Relaxed structures: amorphous Sn42In27Si25Zn6 oxide

A learned potential made each cell by melting and quenching, and DFT then relaxed it at 0 K.

A cell of the glass, with its volume free (In10O65Si9Sn15Zn2), relaxed in r2SCAN+rVV10:
101
Lattice="11.0655 0 0 0 11.0655 0 0 0 11.0655" pbc="T T T"
Sn 4.988 7.603 0.023
Sn 7.959 9.55 0.047
O 9.98 10.05 0.131
Si 7.555 2.856 0.195
Sn 3.378 3.054 0.399
O 7.421 4.384 0.566
In 8.404 6.333 0.685
O 10.741 4.156 0.922
O 6.325 6.587 0.945
O 10.851 6.995 0.853
Sn 2.648 9.19 1.208
O 6.869 10.819 1.279
O 4.153 1.48 1.453
O 8.215 2.18 1.572
O 8.255 8.293 1.589
O 4.256 4.366 1.668
O 4.343 8.421 1.746
O 1.904 3.044 1.931
Si 0.598 3.949 2.224
In 6.18 4.977 2.256
Si 0.467 6.916 2.355
O 1.28 5.463 2.511
O 1.549 8.125 2.586
O 2.302 10.671 2.576
O 8.317 5.45 2.659
Sn 7.127 0.9 2.911
Sn 3.61 0.947 3.32
Sn 8.763 3.605 3.342
O 10.747 3.466 3.439
In 3.22 4.573 3.392
In 9.017 8.436 3.412
O 10.465 7.003 3.536
O 10.472 10.081 3.587
O 6.721 3.289 3.663
O 5.449 0.574 3.835
O 5.01 5.649 3.937
O 7.753 10.182 3.928
O 8.694 1.604 4.062
In 1.314 9.699 4.247
O 3.239 2.633 4.296
O 6.481 7.754 4.709
Sn 9.408 11.042 5
O 2.925 10.82 5.103
O 8.615 4.417 5.203
O 2.304 4.982 5.192
Si 5.38 6.642 5.164
O 9.122 8.825 5.589
Zn 6.662 3.736 5.673
O 4.046 7.376 5.74
O 1.082 8.184 5.745
Sn 6.922 9.411 5.719
O 0.052 0.231 5.958
In 2.495 3.085 6.203
Sn 2.273 6.642 6.229
O 6.052 5.649 6.336
O 10.886 5.807 6.289
O 5.305 10.393 6.255
Si 9.422 5.09 6.413
O 7.939 11.024 6.396
Si 3.802 10.9 6.497
Sn 10.352 7.749 6.716
O 3.675 1.408 6.971
O 0.773 2.55 7.048
O 8.651 6.486 6.953
Si 0.057 1.156 7.328
O 6.393 2.796 7.39
O 9.184 3.949 7.531
O 6.734 8.504 7.543
O 3.627 4.046 7.676
O 3.374 9.948 7.774
O 9.626 1.372 7.911
Sn 6.853 6.564 8.007
In 7.517 1.114 8.063
O 2.104 6.461 8.131
O 10.905 8.456 8.415
Zn 5.351 9.621 8.437
O 0.643 0.218 8.55
Sn 4.688 2.484 8.529
O 5.566 0.554 8.829
Si 8.962 4.239 9.091
O 5.168 6.69 9.072
O 7.81 5.353 9.277
Sn 3.396 5.481 9.266
In 2.398 10.82 9.411
O 10.429 4.725 9.604
O 8.114 0.026 9.766
O 3.322 1.674 9.895
O 8.566 2.856 9.915
In 10.073 0.719 9.98
O 4.559 3.991 10.04
O 8.768 7.775 10.167
O 6.116 9.113 10.291
O 0.305 2.205 10.408
O 1.915 4.268 10.42
Sn 10.728 8.341 10.375
Si 0.349 3.794 10.523
O 1.397 9.267 10.708
O 6.203 2.18 10.795
O 3.2 6.8 10.795
O 3.742 10.103 10.79
In 5.326 0.327 11.025

A cell of the glass, with its volume free (In10O65Si9Sn15Zn2), relaxed in r2SCAN+rVV10:
101
Lattice="10.9755 0 0 0 10.9755 0 0 0 10.9755" pbc="T T T"
O 0.076 3.433 0.109
Si 3.441 7.47 0.069
O 4.95 8.123 0.162
Sn 4.16 1.275 0.412
O 10.203 8.167 0.429
O 3.293 5.912 0.557
O 8.989 10.546 0.728
O 5.787 0.023 0.829
O 0.547 0.824 0.791
O 0.224 6.057 0.929
O 2.309 8.343 0.925
Zn 6.326 3.62 0.959
In 9.278 4.013 1.015
O 3.017 0.001 1.462
O 4.639 2.94 1.483
In 7.273 9.68 1.818
O 1.944 4.047 1.941
Sn 0.576 7.853 1.92
O 7.435 7.324 1.961
Sn 10.134 0.433 2.17
O 9.045 2.136 2.211
O 5.31 5.85 2.179
Sn 3.824 4.588 2.42
O 7.504 4.578 2.457
O 0.465 9.765 2.456
Si 6.777 6.064 2.788
O 10.013 4.318 3.165
Sn 2.17 10.741 3.203
O 8.626 10.516 3.297
Sn 0.871 5.017 3.374
O 5.93 9.6 3.391
O 0.589 1.058 3.576
O 0.28 6.899 3.581
O 2.805 5.789 3.787
Sn 8.489 3.158 3.865
O 6.766 1.514 3.95
O 4.512 3.8 4.206
O 3.087 1.26 4.317
O 6.762 6.413 4.332
O 2.429 9.09 4.302
Si 7.973 0.513 4.438
O 9.089 1.515 4.998
O 1.454 3.835 4.968
Si 5.832 9.706 4.956
In 5.111 2.011 5.24
Sn 1.425 1.815 5.265
O 7.451 3.92 5.318
Sn 3.267 4.797 5.522
O 7.366 10.353 5.521
O 4.804 10.775 5.605
Si 6.23 6.797 5.788
O 5.765 8.338 5.777
Si 1.798 9.086 5.81
O 1.371 10.658 6.054
O 4.798 6.064 6.204
O 0.499 8.26 6.243
O 3.722 3.113 6.593
O 0.15 1.95 6.692
O 2.212 6.003 6.835
O 7.453 6.532 6.796
O 3.039 8.773 6.924
Sn 8.088 4.666 7.006
O 10.057 5.128 6.97
O 6.293 1.52 7.127
In 0.083 6.83 7.567
In 3.945 10.598 7.581
Sn 7.34 10.85 7.569
Sn 3.647 6.979 7.803
In 0.376 0.173 7.868
O 2.572 1.086 7.855
O 9.237 10.353 8.039
O 8.705 3.091 8.079
In 10.732 3.417 8.098
O 5.749 9.629 8.108
O 6.409 4.303 8.152
Sn 3.276 2.843 8.575
O 5.477 6.826 8.709
O 1.607 3.894 8.807
O 3.926 4.823 8.867
Si 5.474 5.233 9.086
O 9.6 7.675 9.121
In 7 2.425 9.153
O 10.954 1.632 9.328
O 7.173 0.341 9.506
O 0.393 6.073 9.489
O 2.884 7.626 9.511
O 0.52 9.888 9.552
O 4.882 2.253 9.702
O 3.798 10.606 9.9
Sn 9.484 9.566 9.983
Sn 5.704 9.861 10.14
Si 10.208 6.734 10.485
O 2.402 2.184 10.586
O 5.998 5.147 10.612
O 7.449 8.862 10.557
Si 0.744 1.994 10.702
In 1.65 4.867 10.757
O 8.873 5.798 10.798
Zn 1.981 10.087 10.832
In 6.999 6.895 10.916
O 7.781 3.012 10.953

A cell of the glass, with its volume free (In10O65Si9Sn15Zn2), relaxed in r2SCAN+rVV10:
101
Lattice="10.9586 0 0 0 10.9586 0 0 0 10.9586" pbc="T T T"
O 6.209 3.35 0.005
Si 10.363 1.777 0.111
In 9.995 9.712 0.139
O 5.058 0.685 0.24
Zn 2.882 9.758 0.178
O 4.484 8.606 0.253
O 0.121 6.493 0.493
O 0.647 2.675 0.62
Sn 7.979 3.815 0.674
O 7.576 10.235 0.674
Sn 0.703 4.588 0.862
Sn 8.966 6.701 0.936
O 1.057 9.598 0.976
O 9.723 0.648 1.131
O 4.375 5.853 1.087
O 7.181 5.597 1.503
Si 4.501 0.981 1.735
O 9.335 8.429 1.721
O 9.727 4.715 1.765
O 3.438 10.672 1.872
O 3.65 2.347 2.01
Sn 7.747 0.597 2.107
Si 5.617 5.76 2.082
O 7.857 2.599 2.319
O 1.655 4.761 2.583
O 5.805 0.921 2.755
O 0.877 1.122 2.836
Sn 1.684 10.287 2.769
O 5.375 4.42 3.008
O 5.744 7.114 2.985
Sn 3.35 3.742 3.349
O 10.561 6.724 3.516
O 2.641 8.387 3.606
O 8.317 10.459 3.645
Sn 10.088 4.752 3.83
In 9.474 8.646 3.801
In 1.654 6.583 3.981
O 10.316 2.842 4.082
In 6.68 3.104 4.105
O 0.301 9.669 4.082
Si 0.605 1.843 4.232
O 8.146 4.874 4.152
O 2.953 0.086 4.392
O 3.331 5.457 4.444
Si 6.211 7.684 4.408
O 7.846 7.566 4.597
O 2.006 2.662 4.662
O 5.528 9.119 4.682
O 4.532 2.947 4.946
Sn 3.559 9.307 5.153
O 0.504 5.153 5.35
Zn 7.6 10.873 5.375
O 0.37 0.808 5.478
O 7.305 1.748 5.498
O 5.842 6.701 5.677
Sn 3.416 1.498 5.752
Si 0.254 10.151 5.783
Sn 7.786 5.81 5.913
O 9.85 9.206 5.919
O 6.519 4.263 6.123
In 4.564 5.031 6.076
O 1.659 9.304 6.123
O 4.396 10.838 6.529
O 9.287 4.571 6.624
O 7.379 9.583 6.756
Si 10.881 4.9 6.876
O 3.879 8.344 6.931
In 7.68 2.746 7.325
Sn 5.58 9.293 7.427
O 3.213 5.252 7.527
O 9.314 1.564 7.604
O 2.932 1.977 7.6
O 0.103 6.336 7.646
O 8.11 6.916 7.577
O 0.164 10.493 7.608
O 0.621 3.714 7.715
In 9.09 8.784 7.807
In 2.2 9.377 8.092
O 5.802 2.414 8.361
Si 10.078 0.503 8.482
Sn 2.453 3.744 8.495
O 7.217 4.282 8.728
O 5.786 7.876 8.899
O 5.835 10.508 8.976
In 4.377 1.118 9.228
Sn 7.177 6.264 9.236
O 9.029 10.396 9.199
O 5.306 5.389 9.424
O 2.881 10.656 9.449
Si 5.672 3.704 9.456
Sn 0.614 6.709 9.503
O 2.306 7.744 9.457
O 10.289 8.219 9.522
O 3.957 3.247 9.746
O 0.014 0.971 9.778
O 1.678 4.979 10.039
In 4.057 6.816 10.218
O 8.741 5.424 10.384
O 9.142 2.681 10.546
O 7.561 7.729 10.647
Sn 6.178 9.378 10.586

A cell of the glass, with its volume free (In10O65Si9Sn15Zn2), relaxed in r2SCAN+rVV10:
101
Lattice="10.8164 0 0 0 10.8164 0 0 0 10.8164" pbc="T T T"
Sn 2.578 4.879 0.006
O 1.284 0.513 0.218
Sn 6.256 4.685 0.215
O 0.833 4.013 0.628
O 4.342 4.474 0.82
Si 9.355 0.957 1.176
O 9.544 10.189 1.348
Sn 6.04 0.498 1.444
O 4.149 1.476 1.39
O 6.892 6.219 1.384
In 8.94 5.877 1.526
O 2.312 6.287 1.519
O 7.84 1.428 1.558
O 1.688 9.073 1.627
O 4.236 8.081 1.657
In 2.491 0.301 1.887
O 10.437 7.107 2.032
Si 2.65 7.815 1.985
O 10.563 1.607 2.099
O 9.127 3.903 2.061
O 6.256 3.823 2.293
O 6.308 9.568 2.378
Sn 10.457 8.916 2.48
Sn 0.221 3.586 2.573
Sn 4.421 2.995 2.824
O 2.423 3.607 2.806
Si 5.009 8.835 2.936
Zn 7.798 2.783 3.123
O 5.837 1.437 3.276
In 6.204 5.779 3.326
O 3.852 9.892 3.411
Sn 2.371 5.585 3.63
O 2.483 7.624 3.624
O 0.46 5.245 3.717
O 8.189 5.94 3.729
O 1.937 0.679 3.832
O 4.322 5.118 3.795
O 8.525 8.582 3.912
O 8.655 0.403 4.008
O 5.434 7.709 4.055
In 10.669 0.919 4.218
O 0.303 9.588 4.212
O 10.536 2.941 4.426
Si 8.55 7.108 4.756
Si 8.118 9.941 4.771
O 4.365 2.763 4.918
Sn 2.34 9.675 4.903
O 7.605 2.67 5.107
O 10.029 6.898 5.278
O 6.573 10.037 5.286
In 5.899 1.318 5.383
O 6.343 4.856 5.613
O 2.43 5.297 5.676
In 0.281 4.452 5.824
Sn 4.335 4.526 5.889
O 7.493 7.361 5.969
O 4.056 9.313 6.026
Sn 5.699 8.157 6.124
Si 7.536 3.877 6.218
O 1.543 8.298 6.22
O 8.958 9.764 6.206
O 10.553 0.958 6.405
O 2.31 0.256 6.495
O 8.939 4.681 6.578
O 1.526 2.927 6.681
O 4.483 6.562 6.75
In 10.404 8.051 6.865
Si 1.263 1.407 6.981
Si 9.512 0.036 7.317
O 5.08 1.102 7.303
O 0.427 5.837 7.539
In 2.364 6.872 7.459
O 7.076 3.213 7.613
O 4.438 4.014 7.822
Sn 4.082 10.199 7.872
O 8.358 0.816 8.059
O 5.668 8.866 8.075
O 10.433 9.8 8.155
O 9.173 7.313 8.424
O 1.045 1.053 8.551
Sn 9.546 5.235 8.576
Zn 4.772 5.808 8.564
O 10.028 3.309 8.71
O 2.649 8.952 8.671
Sn 4.416 2.318 8.932
Sn 8.107 2.478 9.187
O 2.94 6.125 9.326
O 3.607 0.559 9.392
Sn 1.216 10.035 9.518
O 2.708 3.153 9.759
O 6.007 6.355 9.793
O 8.016 4.386 9.995
Si 9.676 7.665 10.002
In 0.687 2.423 10.058
O 6.087 2.631 10.112
In 6.449 8.403 10.097
O 0.248 8.443 10.214
O 9.996 6.079 10.403
O 9.496 1.52 10.469
O 6.053 10.37 10.533
O 8.38 8.188 10.769

A cell of the glass, with its volume free (In8O63Si9Sn15Zn3), relaxed in r2SCAN+rVV10:
98
Lattice="10.7783 0 0 0 10.7783 0 0 0 10.7783" pbc="T T T"
O 3.808 10.439 0.102
O 1.954 1.437 0.224
O 7.924 0.373 0.347
Sn 9.976 4.858 0.295
In 4.211 8.378 0.272
In 5.839 0.498 0.73
Sn 2.256 3.43 0.653
O 10.352 0.846 0.848
O 2.625 5.408 0.87
Sn 7.118 7.431 0.884
In 10.31 8.111 0.874
Sn 6.761 4.274 0.961
O 8.669 3.595 1.201
O 5.553 5.969 1.188
O 6.103 9.103 1.457
Si 9.022 0.28 1.565
O 6.105 2.414 1.63
O 0.485 3.782 1.625
Sn 2.931 0.645 1.787
O 9.909 6.235 1.841
O 3.72 8.042 2.192
O 9.309 9.591 2.229
Zn 3.882 6.068 2.338
O 3.005 2.64 2.352
O 4.702 0.332 2.551
O 8.507 1.258 2.747
O 7.554 7.051 2.838
O 0.685 8.111 2.78
In 9.784 2.95 2.936
O 6.82 4.403 3.024
O 1.765 10.493 3.157
In 5.368 9.322 3.448
Sn 0.301 6.249 3.472
Zn 2.379 8.518 3.528
Sn 6.693 2.281 3.637
O 2.29 5.703 3.568
Si 7.044 5.843 3.819
O 0.691 1.951 3.913
In 1.918 3.682 3.894
Zn 9.93 9.144 4.021
O 10.681 4.46 4.204
O 5.517 6.204 4.305
O 6.503 0.38 4.414
Si 1.524 0.692 4.495
O 8.366 2.968 4.598
O 3.048 1.141 4.784
O 5.164 2.779 4.795
O 3.781 8.69 4.778
O 8.188 5.539 4.951
O 10.463 7.492 5.031
O 6.404 8.624 5.204
O 9.155 10.01 5.6
Si 4.042 2.064 5.687
O 0.796 0.047 5.763
O 2.901 3.387 5.823
Si 8.721 4.115 5.809
Sn 4.85 7.341 5.813
Sn 7.215 10.25 6.031
O 3.436 6.059 6.245
O 9.965 2.752 6.419
O 10.007 5.084 6.669
Sn 9.98 0.749 6.85
O 7.59 3.956 6.943
Si 3.2 4.642 6.894
Sn 10.026 7.087 6.898
O 4.458 1.221 6.972
O 7.952 0.732 7.429
O 6.013 6.668 7.427
O 4.389 3.868 7.7
O 1.779 4.877 7.703
O 4.593 8.79 7.663
O 0.785 7.968 7.844
O 7.151 9.066 7.823
Sn 0.075 3.714 8.013
O 8.676 7.036 8.227
O 0.497 1.756 8.321
Si 5.922 8.046 8.268
In 7.649 5.238 8.5
In 4.128 10.735 8.519
O 2.053 10.289 8.593
O 9.88 10.437 8.695
Si 1.504 8.801 9.011
Si 4.629 4.148 9.298
O 9.364 4.125 9.266
Sn 7.947 10.204 9.299
O 3.996 5.641 9.362
O 6.005 0.111 9.462
O 2.688 7.849 9.631
O 6.213 4.1 9.705
Sn 2.07 5.894 9.746
Sn 0.547 0.533 9.912
O 1.072 4.033 9.886
O 5.88 7.871 9.876
O 0.219 6.503 10.247
O 3.897 3.08 10.261
O 0.744 9.303 10.417
O 8.474 8.577 10.604
O 7.945 5.794 10.768

A cell of the glass, with its volume free (In10O65Si9Sn15Zn2), relaxed in r2SCAN+rVV10:
101
Lattice="10.8687 0 0 0 10.8687 0 0 0 10.8687" pbc="T T T"
Sn 7.707 8.831 0.328
O 0.96 5.654 0.35
O 5.366 5.958 0.516
In 6.932 1.629 0.607
O 4.889 0.777 0.723
O 5.72 3.345 0.831
O 9.632 8.325 0.84
Sn 4.61 7.725 0.892
O 7.978 10.661 1.014
O 1.337 8.833 1.221
O 0.757 2.629 1.271
Si 8.935 4.016 1.282
Si 3.685 10.685 1.309
O 8.711 2.414 1.406
Si 6.05 4.843 1.413
O 7.641 4.987 1.444
In 3.851 2.624 1.457
O 2.618 0.844 1.925
O 3.031 4.432 1.924
O 6.654 8.146 1.932
Si 10.744 8.962 1.873
Sn 1.004 4.495 2.022
O 4.179 9.503 2.235
O 10.467 10.54 2.265
O 9.908 4.734 2.409
O 3.776 7.129 2.581
Sn 8.532 0.455 2.863
O 6.755 1.388 2.912
In 0.814 1.313 2.978
O 5.531 4.789 3.003
O 10.613 8.006 3.185
O 1.528 6.01 3.29
Si 7.126 8.388 3.513
Sn 3.652 5.439 3.619
O 4.246 2.462 3.652
O 8.206 9.571 3.674
O 1.195 3.233 3.78
O 7.953 3.704 3.985
O 7.795 7.021 3.993
O 9.788 1.423 4.078
Si 0.616 7.058 4.129
In 3.596 8.611 4.096
Sn 6.135 2.897 4.171
O 5.821 8.779 4.398
Sn 8.628 5.403 4.552
Zn 2.885 2.608 5.019
O 10.53 6.009 5.031
O 1.643 7.933 5.019
O 4.176 6.782 5.119
O 1.413 0.813 5.184
O 2.76 4.615 5.319
Zn 0.801 4.31 5.42
O 3.739 9.878 5.749
O 5.314 4.28 5.804
O 6.711 2.07 5.892
Sn 10.401 1.305 5.95
O 7.844 5.333 6.378
In 5.536 8.646 6.429
O 8.771 0.034 6.493
O 10.503 3.215 6.527
O 10.336 8.765 6.457
Sn 4.024 5.588 6.752
Sn 2.575 0.138 6.943
O 2.941 2.202 6.97
Sn 6.653 3.756 7.213
In 1.12 7.845 7.152
O 7.793 8.405 7.167
Si 9.084 9.401 7.175
O 5.501 6.904 7.509
O 0.478 0.482 7.578
In 7.082 0.916 7.59
O 2.326 6.289 7.591
O 5.706 10.207 7.713
O 8.243 2.701 7.925
Sn 7.568 6.528 8.093
O 2.306 9.327 8.086
O 5.431 2.42 8.236
O 3.727 4.304 8.335
O 9.559 5.742 8.347
Si 3.811 2.584 8.457
Sn 9.814 3.738 8.569
O 3.566 0.785 8.687
O 9.389 9.939 8.749
O 6.766 4.896 8.825
Si 10.517 0.223 9.002
O 0.896 3.84 9.006
O 0.501 7.659 9.246
O 10.072 1.712 9.461
In 2.281 5.455 9.55
Sn 5.032 10.595 9.566
O 6.824 0.615 9.674
O 8.089 7.388 9.89
O 3.196 2.721 10.117
Sn 1.803 8.869 10.111
O 0.784 10.726 10.097
In 1.196 2.149 10.233
In 10.025 6.475 10.347
O 3.183 7.356 10.35
O 5.757 8.918 10.492
O 9.454 4.344 10.63
O 3.363 10.001 10.72
